Relaxed structures: Mg3Be on amorphous Al2O3

The learned potential PET-MAD made the oxide and the electrode by melting and quenching. DFT then relaxed the atoms toward forces of 0.1 eV/Å.

A periodic stack of oxide and electrode (Al58Be16Mg46O87), relaxed in r2SCAN:
207
Lattice="10.5 0 0 0 10.5 0 0 0 28.0224" pbc="T T T"
O 1.028 6.564 0.012
O 8.922 2.354 0.192
Al 1.759 2.865 0.181
O 6.623 6.556 0.361
O 9.039 8.226 0.426
Al 8.396 9.962 0.428
O 3.424 2.258 0.46
Al 4.831 1.156 0.61
O 9.261 5.729 0.572
O 0.462 3.883 0.859
Al 5.266 5.653 1.052
O 1.135 1.234 1.175
Al 0.353 5.535 1.346
O 2.501 8.884 1.255
O 3.576 6.123 1.36
Al 7.718 7.483 1.354
O 6.992 9.063 1.488
Al 8.951 2.091 1.928
O 8.49 0.403 1.954
O 5.683 1.01 2.152
O 5.907 5.015 2.52
O 7.679 3.191 2.552
O 1.113 6.098 2.813
Al 2.229 9.301 2.85
Al 6.911 10.271 2.783
Al 1.066 1.119 2.989
Al 2.866 6.373 2.967
O 7.755 6.786 3.011
O 10.222 2.296 3.097
Al 6.311 2.267 3.237
Al 7.8 4.89 3.237
O 2.784 0.397 3.341
O 0.53 9.837 3.299
O 9.498 4.856 3.795
O 2.842 7.934 3.812
O 3.436 5.072 4.024
O 6.194 9.147 4.074
O 7.17 1.024 4.167
Al 5.259 4.854 4.159
O 5.134 3.052 4.256
Al 0.214 5.965 4.397
Al 6.817 7.507 4.362
Al 10.483 3.114 4.682
O 1.378 1.896 4.773
O 7.042 4.667 4.843
O 5.392 6.548 4.815
Al 0.141 9.33 4.953
Al 2.64 0.718 5.108
O 0.5 7.56 5.149
O 0.977 4.586 5.283
O 4.364 0.816 5.594
Al 2.693 4.765 5.649
Al 2.486 8.075 5.614
Al 5.439 9.871 5.584
O 9.063 2.632 5.683
O 1.764 9.737 5.71
O 9.231 10.075 5.688
Al 7.935 1.102 5.779
O 7.691 7.616 5.882
Al 4.984 2.461 5.955
O 4.266 8.64 6.107
Al 7.796 3.807 6.208
O 2.981 6.439 6.27
Al 4.697 6.96 6.406
O 6.684 2.435 6.471
O 3.691 3.573 6.478
O 6.877 10.228 6.57
Al 8.25 9.104 6.88
O 8.181 4.989 7.443
Al 7.527 6.615 7.398
O 5.772 6.463 7.654
O 8.435 7.916 8.208
Mg 1.259 0.162 8.321
Mg 3.162 2.944 8.451
Mg 4.111 0.124 9.214
Mg 5.007 5.619 9.337
Mg 8.573 4.685 9.466
Mg 9.868 8.023 9.631
Mg 0.377 2.794 9.671
Mg 8.987 0.449 9.793
Mg 2.682 8.162 9.78
Mg 6.034 2.425 9.94
Mg 1.488 5.58 10.278
Be 0.798 9.994 10.746
Be 2.085 1.393 10.827
Mg 6.957 7.564 11.295
Mg 3.607 3.635 11.367
Be 4.639 9.029 11.384
Be 4.315 1.139 11.476
Be 2.823 10.086 11.51
Mg 8.503 2.629 11.645
Be 1.013 8.035 11.791
Be 0.147 1.193 11.899
Mg 6.586 4.729 11.865
Mg 6.755 10.405 11.937
Be 9.622 9.322 12.025
Mg 4.251 6.447 12.069
Mg 9.532 6.166 12.328
Mg 0.765 3.677 12.54
Be 1.865 6.207 12.871
Be 2.924 8.445 12.852
Be 1.102 10.049 12.929
Be 4.386 10.276 13.166
Be 5.351 8.392 13.329
Mg 2.663 1.645 13.38
Mg 5.78 2.27 13.402
Mg 8.902 0.709 13.799
Mg 8.045 8.342 13.919
Mg 8.565 3.919 14.227
Mg 3.542 4.3 14.293
Mg 0.491 7.96 14.33
Mg 6.291 6.143 14.467
Mg 3.31 7.059 15.075
Mg 0.817 5.201 15.182
Be 8.926 6.267 15.215
Mg 2.67 9.927 15.176
Mg 6.118 10.103 15.187
Mg 0.467 2.047 15.398
Mg 4.388 1.792 16.248
Mg 9.67 9.781 16.275
Mg 7.87 1.941 16.461
Be 10.213 7.118 16.685
Be 1.463 8.36 16.783
Mg 7.525 7.454 16.999
Mg 9.397 4.609 17.344
Mg 4.733 5.229 17.259
Mg 2.112 3.308 17.637
Mg 4.279 8.473 17.622
Mg 1.794 0.271 17.917
Mg 1.855 6.268 18.175
Mg 7.033 10.192 18.333
Mg 9.974 8.563 18.845
Mg 10.214 1.993 19.235
Mg 7.286 2.697 19.534
O 1.984 6.377 20.168
O 9.769 7.734 20.643
O 7.82 4.325 20.675
O 4.831 4.7 20.697
O 5.962 2.027 20.914
Al 3.447 5.839 21.011
Al 6.523 5.36 21.114
Al 0.633 6.776 21.25
O 6.87 7.047 21.174
Al 9.375 3.806 21.465
O 7.284 9.44 21.647
Al 8.355 8.013 21.656
Al 6.425 0.509 21.784
Al 5.182 3.297 21.855
O 0.027 5.203 21.963
O 4.145 7.22 21.976
Al 5.698 8.258 21.997
O 4.957 9.949 22.272
O 2.682 5.189 22.524
O 1.279 7.677 22.652
O 6.08 4.657 22.794
O 6.926 1.411 23.242
O 4.397 2.395 23.151
O 9.18 3.338 23.153
Al 1.128 4.786 23.34
O 8.916 7.605 23.321
Al 2.796 6.846 23.379
O 6.239 7.659 23.607
Al 4.167 10.175 23.784
Al 5.804 5.947 23.941
Al 8.286 2.203 24.047
O 2.676 0.629 24.178
O 1.47 3.218 24.173
Al 0.028 7.496 24.17
Al 3.022 2.399 24.292
O 1.26 6.169 24.493
O 3.313 8.694 24.488
Al 5.665 1.969 24.564
O 4.163 6.228 24.566
O 0.312 9.265 24.741
Al 7.729 7.709 24.786
O 9.623 1.347 24.927
O 5.276 0.269 25.012
Al 1.933 9.779 25.054
O 6.968 6.009 25.286
O 7.862 9.46 25.26
O 7.139 2.475 25.416
Al 0.245 2.707 25.422
O 4.226 2.773 25.537
Al 9.432 10.166 25.53
Al 4.382 7.631 25.576
O 9.426 7.269 25.764
O 10.053 4.069 26.14
O 5.858 8.236 26.164
Al 6.239 9.926 26.299
O 1.204 1.94 26.715
O 2.061 9.903 26.795
Al 6.7 5.492 26.922
O 3.39 7.491 27.007
Al 7.358 2.325 27.216
Al 4.234 3.375 27.219
O 9.845 10.28 27.267
O 7.289 0.404 27.356
O 7.631 4.148 27.352
O 2.626 4.308 27.377
O 5.041 4.986 27.422
Al 9.896 7.061 27.426
Al 0.896 0.45 27.661
Al 9.371 4.044 27.717
Al 2.693 6.03 27.731
O 4.694 10.154 27.712
O 5.698 2.413 27.764
Al 3.297 9.103 27.814

A periodic stack of oxide and electrode (Al58Be16Mg46O87), relaxed in r2SCAN:
207
Lattice="10.5 0 0 0 10.5 0 0 0 27.735" pbc="T T T"
O 9.7 1.172 0.041
O 2.104 1.858 0.333
O 6.939 2.678 0.327
O 6.571 7.758 0.585
Al 8.045 1.385 0.88
O 1.926 9.88 0.879
Al 1.864 8.053 0.992
O 4.893 3.828 1.128
Al 0.049 10.09 1.075
O 0.021 3.34 1.237
Al 6.691 4.38 1.196
O 3.799 8.058 1.159
Al 1.153 4.854 1.375
Al 2.167 0.917 1.793
O 0.166 8.425 1.8
O 1.865 6.53 1.942
O 10.052 5.52 2.07
Al 6.896 7.445 2.35
O 6.337 5.792 2.352
O 8.441 0.805 2.454
Al 3.895 3.497 2.545
O 7.679 3.827 2.541
Al 9.416 3.925 2.458
O 0.585 0.662 2.556
O 2.342 4.27 2.612
O 3.448 1.721 2.838
Al 10.197 7.089 2.833
Al 4.064 8.193 2.904
O 8.456 7.529 3.199
O 5.787 8.582 3.171
Al 9.719 1.151 3.596
Al 2.227 5.76 3.661
O 3.337 9.589 3.766
O 9.745 2.926 3.881
Al 6.702 4.789 3.933
O 4.831 4.085 3.957
O 3.691 6.8 3.991
Al 3.882 0.761 4.246
O 0.76 6.623 4.239
O 5.618 0.642 4.713
O 8.627 5.351 4.689
Al 6.013 9.401 4.777
O 6.42 6.399 4.913
Al 8.123 7.077 4.98
O 7.101 3.386 5.119
Al 8.852 3.719 5.224
O 2.259 4.484 5.158
O 9.632 0.466 5.254
Al 4.805 6.814 5.45
O 7.514 8.891 5.396
Al 3.961 4.104 5.552
Al 3.031 9.259 5.639
O 2.998 0.546 5.778
Al 6.263 2.01 5.818
O 4.721 8.575 5.754
O 9.557 7.768 5.893
Al 0.658 7.045 5.971
Al 9.058 9.462 6.049
O 4.587 2.59 6.241
O 1.853 8.242 6.244
O 9.968 3.137 6.461
Al 1.091 4.042 6.491
O 4.366 5.512 6.516
O 7.54 1.419 6.847
O 0.598 5.646 7.047
Al 9.396 1.432 7.051
Al 3.322 1.622 7.27
O 2.095 2.949 7.426
O 9.253 10.119 7.668
Mg 7.331 0.253 8.458
Mg 4.581 5.49 8.486
Mg 10.445 5.832 8.964
Mg 1.084 2.543 9.205
Mg 5.657 8.252 9.325
Mg 0.116 10.231 9.295
Mg 3.807 0.186 9.574
Mg 7.336 5.618 9.589
Mg 8.627 8.301 10.052
Mg 2.848 7.696 10.164
Be 8.947 1.691 10.251
Mg 6.415 2.939 10.377
Be 9.182 3.908 10.641
Be 0.485 7.413 11.055
Mg 6.672 0.091 11.222
Mg 1.558 4.865 11.287
Be 9.19 6.041 11.359
Mg 4.784 5.354 11.553
Be 9.319 0.068 11.655
Mg 3.56 2.154 11.882
Mg 0.376 2.2 12.081
Be 7.412 4.737 12.123
Mg 6.713 7.47 12.075
Mg 1.536 9.894 12.138
Mg 4.41 9.328 12.589
Mg 8.09 2.171 12.677
Be 9.538 4.386 12.799
Be 0.151 6.203 12.937
Mg 9.467 8.347 12.852
Mg 2.593 7.054 13.091
Be 5.907 3.397 13.311
Be 8.408 6.165 13.473
Be 0.96 4.344 13.823
Mg 3.476 4.302 13.995
Mg 7.113 9.816 13.954
Be 7.883 4.185 14.251
Mg 4.782 1.235 14.412
Mg 5.898 6.031 14.419
Mg 9.963 0.141 14.48
Mg 1.819 1.963 14.623
Be 9.847 3.061 14.606
Be 9.803 5.305 14.745
Mg 0.607 7.461 15.136
Mg 2.543 9.621 15.199
Mg 7.548 1.931 15.55
Mg 8.236 7.624 15.664
Mg 3.392 6.694 16.067
Mg 5.285 3.735 16.322
Mg 1.056 4.273 16.42
Mg 5.555 9.227 16.414
Be 8.148 10.167 16.531
Mg 8.314 4.646 16.722
Be 10.018 9.217 16.918
Mg 10.238 1.399 17.042
Mg 3.343 1.251 17.381
Mg 5.994 6.383 17.757
Mg 10.451 6.735 17.865
Mg 7.542 1.431 18.604
Mg 8.039 8.429 18.614
Mg 1.395 9.666 18.657
Mg 9.847 4.08 19.106
Mg 5.796 3.807 19.594
Al 3.131 0.813 20.318
O 7.207 0.712 20.57
O 4.647 2.142 20.567
O 7.823 8.555 20.597
O 1.788 10.107 20.573
O 10.111 3.674 21.002
Al 8.737 2.494 21.124
O 4.743 4.614 21.097
O 9.7 0.949 21.187
O 2.239 2.213 21.239
Al 8.435 10.086 21.333
Al 5.705 1.018 21.422
O 4.42 10.266 21.401
Al 3.675 3.289 21.602
Al 7.274 7.362 21.718
Al 0.536 10.408 21.714
O 5.416 7.458 21.836
Al 1.063 3.384 21.879
O 7.16 5.565 22.144
O 9.936 9.095 22.107
O 2.3 4.616 22.17
Al 5.363 5.726 22.219
Al 4.472 8.854 22.432
O 8.266 2.825 22.904
O 5.977 1.644 23.03
O 7.985 10.334 23.05
Al 8.059 4.556 23.334
O 7.833 7.737 23.349
O 1.004 0.269 23.435
O 3.894 3.148 23.422
O 3.044 8.786 23.537
O 0.594 3.037 23.583
Al 3.117 4.702 23.72
Al 9.099 8.975 23.697
Al 7.605 1.348 23.9
O 4.641 5.646 23.869
O 5.421 9.179 23.925
O 9.47 5.191 24.21
Al 1.558 9.325 24.309
Al 0.309 1.534 24.456
Al 5 2.181 24.461
Al 6.772 8.335 24.636
O 0.099 8.414 24.667
Al 0.377 4.334 24.766
O 7.151 4.626 24.885
O 3.89 0.925 25.032
O 9.192 1.068 24.998
O 1.956 5.19 24.965
Al 4.002 9.634 24.966
O 6.471 1.352 25.373
O 8.12 9.175 25.393
Al 5.525 5.332 25.467
O 6.399 7.001 25.752
O 2.373 9.753 25.827
O 1.266 1.837 25.87
O 4.932 3.612 25.883
Al 8.613 4.898 25.978
O 9.998 3.778 26.236
Al 10.43 7.866 26.362
Al 2.739 0.975 26.543
O 9.158 6.642 26.521
O 5.033 9.227 26.45
Al 8.863 10.489 26.451
Al 2.449 5.823 26.614
Al 5.894 0.295 26.697
O 4.185 6.286 26.654
Al 7.535 6.927 27.125
O 1.486 7.299 27.056
O 9.994 9.321 27.224
O 4.552 1.202 27.448
Al 0.523 2.64 27.409
Al 5.235 2.814 27.449
O 1.776 4.539 27.521
O 7.377 5.182 27.455
Al 4.885 7.769 27.497
O 7.404 0.09 27.556

A periodic stack of oxide and electrode (Al58Be16Mg46O87), relaxed in r2SCAN:
207
Lattice="10.5 0 0 0 10.5 0 0 0 27.8634" pbc="T T T"
O 8.322 8.108 0.202
Al 10.131 7.832 0.343
O 6.294 10.359 0.314
O 0.9 0.913 0.466
O 8.456 1.851 0.536
O 5.626 7.259 0.525
Al 6.586 5.742 0.815
Al 6.702 8.659 0.901
Al 2.51 1.344 1.222
O 5.068 4.83 1.222
Al 3.887 6.264 1.151
Al 10.002 1.673 1.369
Al 2.393 8.876 1.469
O 0.85 7.95 1.645
Al 7.306 0.798 1.675
O 3.191 2.74 2.014
O 6.133 2.054 2.106
Al 4.956 3.293 2.231
O 2.481 5.468 2.192
O 7.427 6.226 2.2
O 3.593 7.807 2.241
O 0.236 2.958 2.272
O 2.473 10.43 2.342
O 7.091 9.493 2.435
O 9.088 0.652 2.526
Al 1.217 6.562 2.833
O 10.236 5.687 3.048
Al 2.574 3.929 3.159
Al 8.546 6.012 3.422
Al 10.193 3.771 3.747
O 4.327 4.091 3.743
Al 2.249 0.143 4.134
Al 3.81 7.859 4.094
Al 7.215 8.933 4.094
Al 9.474 0.621 4.217
O 8.499 4.404 4.254
O 1.875 7.374 4.266
O 1.376 4.157 4.449
O 8.33 7.5 4.415
O 5.665 8.157 4.441
O 2.744 1.674 4.696
O 0.532 10.26 4.672
O 9.938 2.222 4.803
O 3.424 9.483 4.81
O 7.916 10.481 4.979
Al 4.598 4.78 5.336
O 4.082 6.501 5.33
O 5.585 1.919 5.666
Al 7.779 4.351 5.902
O 6.217 5.26 5.876
Al 3.892 1.954 5.986
Al 5.642 7.241 6.011
Al 1.375 7.358 5.98
Al 1.76 4.22 6.2
Al 8.685 7.244 6.17
O 10.21 8.077 6.241
Al 7.008 1.161 6.26
O 3.487 3.743 6.311
Al 0.38 9.717 6.419
Al 9.851 2.245 6.594
O 8.078 2.668 6.566
O 8.862 5.56 6.623
Al 3.555 9.56 6.631
O 1.392 5.834 6.748
O 7.179 7.88 6.764
O 1.927 8.881 6.802
O 4.863 8.512 7.138
O 10.121 0.589 7.181
O 3.531 0.707 7.243
O 0.513 3.414 7.165
O 6.801 0.189 7.715
Mg 10.315 5.291 7.958
Al 6.452 8.959 8.08
Mg 9.822 0.348 9.214
Mg 3.372 0.857 9.288
Mg 6.859 6.218 9.555
Mg 6.737 0.699 9.807
Mg 1.052 3.188 9.779
Mg 9.405 7.845 9.835
Mg 4.064 4.14 10.162
Mg 4.357 8.129 10.397
Be 6.923 8.57 10.416
Mg 1.705 6.199 10.464
Be 9.116 2.456 10.619
Mg 6.914 3.702 10.921
Mg 9.472 5.094 10.926
Mg 1.388 9.072 10.908
Be 2.975 2.227 11.302
Be 5.172 1.917 11.647
Mg 0.506 1.296 11.835
Be 7.829 7.275 11.914
Mg 8.667 9.806 11.946
Be 7.622 1.663 11.97
Mg 5.399 5.933 12.193
Mg 3.7 10.197 12.374
Be 6.028 8.515 12.497
Be 6.236 0.343 12.825
Be 4.022 3.392 12.755
Mg 10.402 7.111 12.804
Mg 1.687 4.382 12.924
Mg 9.25 3.301 13.145
Mg 2.959 7.34 13.082
Be 2.397 1.868 13.261
Be 4.454 1.495 13.788
Mg 6.239 3.137 13.942
Mg 7.733 5.641 13.941
Mg 0.85 9.815 13.978
Be 4.169 4.947 14.198
Mg 8.13 0.973 14.58
Mg 8.158 8.492 14.573
Be 2.826 0.767 14.942
Be 3.278 3.027 14.889
Mg 5.328 7.14 14.971
Mg 0.527 2.092 15.149
Mg 5.513 10.155 15.196
Mg 10.32 5.21 15.319
Mg 2.55 5.96 15.768
Mg 3.022 8.891 15.883
Be 9.811 10.315 15.979
Mg 8.299 3.527 16.351
Be 1.318 0.051 16.576
Mg 5.056 4.263 16.587
Mg 0.214 8.029 16.568
Mg 7.832 6.4 16.844
Mg 3.707 1.181 17.172
Mg 1.771 3.547 17.507
Mg 8.036 9.293 17.49
Mg 6.698 1.446 17.811
Mg 5.179 8.361 17.885
Mg 9.87 1.296 18.207
Mg 10.313 5.718 18.739
Mg 3.117 6.08 18.981
Mg 2.286 9.347 18.971
Mg 6.447 4.73 19.315
O 9.633 0.928 20.317
Al 8.592 9.825 20.285
O 2.306 0.039 20.539
Al 8.162 2.063 20.538
O 6.679 3.158 20.605
O 10.372 9.126 20.553
O 9.803 6.1 20.688
O 6.999 5.808 20.965
O 3.491 6.097 21.015
O 7.355 0.438 21.133
Al 3.554 7.911 21.052
Al 0.637 0.186 21.164
O 4.707 1.082 21.151
O 5.361 8.561 21.188
Al 8.548 5.075 21.431
Al 9.885 7.708 21.424
Al 2.944 1.456 21.479
O 1.211 1.955 21.503
Al 5.29 2.708 21.537
O 3.595 3.305 21.508
O 9.157 3.38 21.544
O 8.19 8.335 21.484
Al 6.686 7.425 21.591
Al 5.782 10.283 21.644
Al 2.982 4.846 22.128
Al 0.269 3.123 22.301
O 1.176 4.7 22.572
O 3.161 8.021 22.891
O 0.807 10.133 22.907
O 0.305 7.467 22.99
O 8.775 5.623 23.152
O 3.038 1.171 23.332
O 5.566 2.659 23.288
O 6.2 7.143 23.338
O 5.532 10.307 23.388
Al 0.065 5.804 23.519
O 3.986 5.284 23.625
Al 1.573 8.568 23.723
Al 4.398 7.046 23.805
O 0.326 2.433 23.944
Al 1.452 0.844 24.085
Al 4.63 1.31 24.143
Al 7.419 6.139 24.266
Al 5.097 4.002 24.389
O 6.44 4.91 24.915
Al 5.733 9.457 24.933
O 0.167 5.146 25.149
O 1.777 9.747 25.106
O 4.042 2.841 25.212
O 1.94 7.162 25.25
O 4.547 8.079 25.294
Al 0.374 3.26 25.532
O 7.334 9.254 25.468
O 8.474 6.757 25.599
O 4.907 0.339 25.674
O 1.431 1.537 25.893
Al 3.081 7.997 26.35
Al 8.554 8.45 26.283
Al 2.861 2.562 26.428
O 9.331 3.496 26.377
Al 1.512 5.809 26.435
O 1.809 3.986 26.529
Al 9.172 5.348 26.557
Al 1.171 10.286 26.753
O 6.307 2.456 26.857
O 10.242 9.083 26.856
Al 5.38 1.064 27.21
Al 7.825 3.077 27.289
O 10.491 6.248 27.444
O 2.966 6.538 27.464
O 7.743 4.877 27.637
O 2.501 9.231 27.582
O 3.618 1.527 27.681

A periodic stack of oxide and electrode (Al58Be16Mg46O87), relaxed in r2SCAN:
207
Lattice="10.5 0 0 0 10.5 0 0 0 27.8245" pbc="T T T"
O 7.731 3.223 0.047
O 4.974 3.334 0.413
O 8.032 0.518 0.483
O 5.614 6.761 0.497
Al 7.398 7.083 0.483
Al 4.726 5.231 0.641
O 4.315 0.737 1.026
O 2.946 5.322 0.977
O 3.485 8.587 0.961
O 0.367 6.386 1.246
Al 1.829 7.667 1.174
Al 0.495 2.12 1.341
Al 6.501 3.311 1.299
O 6.909 8.726 1.322
Al 2.677 10.244 1.266
Al 5.106 8.178 1.694
O 1.921 1.223 1.939
O 1.213 3.571 1.858
O 1.297 9.255 2.022
O 6.009 4.776 2.098
Al 8.071 0.918 2.152
O 6.583 1.882 2.344
O 7.953 6.733 2.303
O 9.618 1.76 2.409
Al 1.76 5.19 2.42
Al 5.11 0.887 2.606
Al 9.712 6.428 2.639
O 2.255 6.953 2.812
Al 7.95 8.53 2.986
O 5.116 9.661 2.955
Al 2.438 2.563 3.076
O 4.911 7.086 3.164
O 9.713 8.081 3.315
O 7.982 10.237 3.343
O 2.923 4.234 3.47
Al 6.234 5.841 3.538
O 0.24 5.361 3.593
O 4.029 1.786 3.654
Al 0.561 9.143 3.669
Al 10.126 1.563 4.074
Al 3.277 7.32 4.214
O 1.25 2.156 4.347
O 7.091 8.101 4.544
Al 5.686 9.219 4.61
O 7.65 5.513 4.72
O 10.334 10.437 4.702
O 5.252 5.088 4.885
Al 3.606 4.598 5.045
O 1.675 8.606 4.976
O 8.834 2.177 5.089
O 5.833 0.368 5.275
Al 0.757 5.466 5.276
O 2.538 6.012 5.321
O 4.183 8.53 5.29
Al 4.488 1.744 5.45
Al 7.243 1.429 5.767
O 6.054 2.731 5.771
Al 8.099 6.948 5.777
O 3.352 3.136 5.966
Al 6.666 4.477 5.986
O 10.223 6.72 5.957
O 3.031 0.714 6.073
Al 1.778 2.273 6.073
O 0.629 3.945 6.135
Al 2.919 9.461 6.14
Al 9.774 0.18 6.472
Al 9.625 3.091 6.53
Al 0.719 8.044 6.593
O 0.261 1.625 6.905
O 8.157 0.645 7.045
O 8.161 3.866 6.986
O 9.951 9.102 7.089
O 2.13 8.652 7.476
Mg 6.097 6.74 7.762
Mg 8.525 8.447 8.333
Mg 7.163 4.214 8.676
Mg 7.923 0.868 9.163
Mg 2.182 8.852 9.511
Mg 5.805 9.017 9.591
Mg 0.541 1.902 9.728
Mg 4.184 0.949 9.853
Be 4.39 3.672 9.902
Mg 1.653 4.771 9.868
Mg 4.235 6.365 10.019
Be 6.44 2.578 10.401
Mg 10.142 7.131 10.44
Be 10.142 9.955 10.386
Mg 7.239 6.672 10.809
Be 2.74 2.692 10.943
Be 8.229 9.181 10.882
Mg 8.706 4.014 11.112
Be 5.871 4.5 11.245
Be 4.776 2.639 11.619
Be 3.557 4.541 11.709
Mg 1.808 0.418 11.829
Mg 6.26 0.388 11.895
Mg 9.077 1.169 12.017
Mg 4.19 8.812 12.024
Mg 2.105 6.758 12.216
Mg 0.9 3.515 12.515
Be 5.047 6.145 12.489
Be 6.708 2.899 12.645
Mg 10.277 8.989 12.782
Be 6.945 5.174 13.113
Mg 9.591 6.051 13.097
Be 5.033 4.092 13.193
Mg 7.089 8.22 13.209
Mg 4.066 1.66 13.73
Mg 8.762 3.413 14.117
Be 5.281 9.809 14.217
Mg 2.987 4.751 14.407
Mg 2.638 9.616 14.385
Mg 7.385 0.727 14.649
Mg 0.4 1.251 14.668
Mg 4.67 7.317 14.832
Mg 1.169 7.116 15.113
Mg 6.059 3.768 15.379
Mg 7.849 6.394 15.663
Be 6.719 8.891 15.79
Mg 9.397 9.163 15.756
Mg 0.212 4.352 16.167
Mg 4.965 0.414 16.552
Mg 8.206 2.36 17.14
Mg 2.151 9.132 17.286
Be 7.536 10.23 17.265
Mg 2.929 5.921 17.353
Mg 5.257 7.969 17.744
Be 7.795 8.116 17.653
Mg 10.364 7.192 17.871
Mg 5.307 3.38 18.284
Mg 7.96 5.404 18.553
Mg 9.641 10.042 18.812
Mg 6.734 0.834 19.493
Mg 3.957 10.32 19.479
Mg 6.931 7.957 20.22
O 8.895 5.657 20.325
O 10.201 0.376 20.665
Al 9.968 7.147 20.807
O 2.637 0.45 20.871
O 7.602 1.527 21.201
Al 1.125 10.039 21.244
O 0.947 8.278 21.307
Al 9.294 1.505 21.638
Al 8.797 4.543 21.634
O 8.604 8.1 21.573
Al 3.386 1.8 21.74
O 10.013 3.195 21.725
O 4.812 2.918 21.83
O 0.637 5.9 21.88
O 5.953 7.729 21.982
Al 6.481 2.489 22.138
O 2.451 3.302 22.09
Al 0.955 4.156 22.294
O 7.322 3.973 22.378
Al 1.882 7.195 22.44
O 3.208 5.935 22.586
Al 3.976 4.306 22.73
O 3.313 8.366 22.685
Al 7.424 8.165 22.849
Al 4.639 7.084 23.01
O 1.285 10.363 23.038
O 8.949 5.495 23.121
O 3.75 0.948 23.342
O 5.435 5.371 23.283
O 9.169 0.899 23.4
Al 2.967 9.87 23.464
Al 7.233 5.324 23.701
O 6.357 1.747 23.795
O 0.759 4.477 24.024
O 6.988 9.439 24.035
Al 10.314 6.028 24.075
O 0.969 7.421 24.149
Al 0.205 0.568 24.221
O 7.428 7.052 24.199
Al 7.588 0.559 24.272
O 4.168 3.637 24.441
Al 4.703 1.963 24.465
O 4.95 7.144 24.892
O 0.911 1.976 25.078
O 2.95 9.286 25.147
Al 4.998 5.239 25.17
O 6.781 4.804 25.439
Al 6.463 8.088 25.357
Al 0.269 3.633 25.47
Al 1.333 8.503 25.584
O 0.434 10.062 25.646
O 9.613 5.797 25.666
O 9.116 3.176 25.867
O 7.878 0.59 25.983
O 4.497 1.208 26.052
Al 3.976 9.976 26.411
Al 8.204 4.601 26.514
O 5.605 9.375 26.541
Al 1.273 1.085 26.596
O 4.062 5.092 26.661
O 0.913 4.642 26.84
O 7.682 8.124 26.776
Al 8.62 1.824 27.074
O 1.153 7.587 27.107
O 2.482 2.595 27.231
Al 2.554 4.385 27.322
Al 10.404 6.151 27.273
Al 7.23 9.782 27.31
O 2.462 10.479 27.321
O 10.403 1.61 27.61
Al 4.078 1.984 27.602
O 8.58 5.796 27.817
